Relaxed structures: Fm-3m CeO2(111) on P-3m1 CaMg2As2(0001)

4 cells of CeO2(111) on 3 of CaMg2As2(0001), with [1-10] along [1-100]; the film is strained by −2.1% and −2.1% in the plane and +2.6% along its normal. The learned potential PET-MAD placed the film on the substrate, for up to three pairs of terminations. DFT then relaxed up to 6 Å on each side of the interface, with the rest of the substrate held and the rest of the film rigid, and the same atoms of each slab alone.

The strained slab of Fm-3m CeO2(111) alone (24 Ce and 48 O atoms), relaxed in r2SCAN+rVV10:
72
Lattice="0 7.5092 0 -6.5032 -3.7546 0 0 0 30.72" pbc="T T F"
O -4.32 -2.489 6.549
O -1.069 -0.612 6.549
O -4.32 1.266 6.549
O -1.069 3.143 6.549
Ce -6.488 -2.489 7.356
Ce -3.236 -0.611 7.356
Ce -6.488 1.266 7.356
Ce -3.236 3.143 7.356
O -5.404 -0.611 8.17
O -2.152 1.266 8.17
O -5.404 3.143 8.17
O -2.152 5.02 8.17
O -6.488 -2.49 9.723
O -3.236 -0.613 9.723
O -6.488 1.264 9.723
O -3.236 3.142 9.723
Ce -5.404 -0.613 10.545
Ce -2.153 1.264 10.545
Ce -5.404 3.142 10.545
Ce -2.153 5.019 10.545
O -4.32 -2.49 11.353
O -1.069 -0.613 11.353
O -4.32 1.264 11.353
O -1.069 3.142 11.353
O -5.404 -0.614 12.944
O -2.153 1.263 12.944
O -5.404 3.141 12.944
O -2.153 5.018 12.944
Ce -4.321 -2.492 13.756
Ce -1.069 -0.615 13.756
Ce -4.321 1.262 13.756
Ce -1.069 3.14 13.756
O -6.488 -2.493 14.568
O -3.237 -0.615 14.568
O -6.488 1.262 14.568
O -3.237 3.139 14.568
O -4.321 -2.491 16.156
O -1.069 -0.614 16.156
O -4.321 1.263 16.156
O -1.069 3.141 16.156
Ce -6.488 -2.492 16.968
Ce -3.237 -0.615 16.968
Ce -6.488 1.262 16.968
Ce -3.237 3.14 16.968
O -5.404 -0.615 17.78
O -2.153 1.262 17.78
O -5.404 3.139 17.78
O -2.153 5.017 17.78
O -6.488 -2.493 19.357
O -3.237 -0.616 19.357
O -6.488 1.262 19.357
O -3.237 3.139 19.357
Ce -5.405 -0.616 20.16
Ce -2.154 1.261 20.16
Ce -5.405 3.139 20.16
Ce -2.154 5.016 20.16
O -4.32 -2.495 20.986
O -1.068 -0.617 20.986
O -4.32 1.26 20.986
O -1.068 3.137 20.986
O -5.402 -0.617 22.549
O -2.151 1.26 22.549
O -5.402 3.138 22.549
O -2.151 5.015 22.549
Ce -4.318 1.258 23.367
Ce -1.066 3.135 23.367
Ce -4.318 5.013 23.367
Ce -1.066 6.89 23.367
O -6.486 -2.496 24.174
O -3.234 -0.619 24.174
O -6.486 1.259 24.174
O -3.234 3.136 24.174
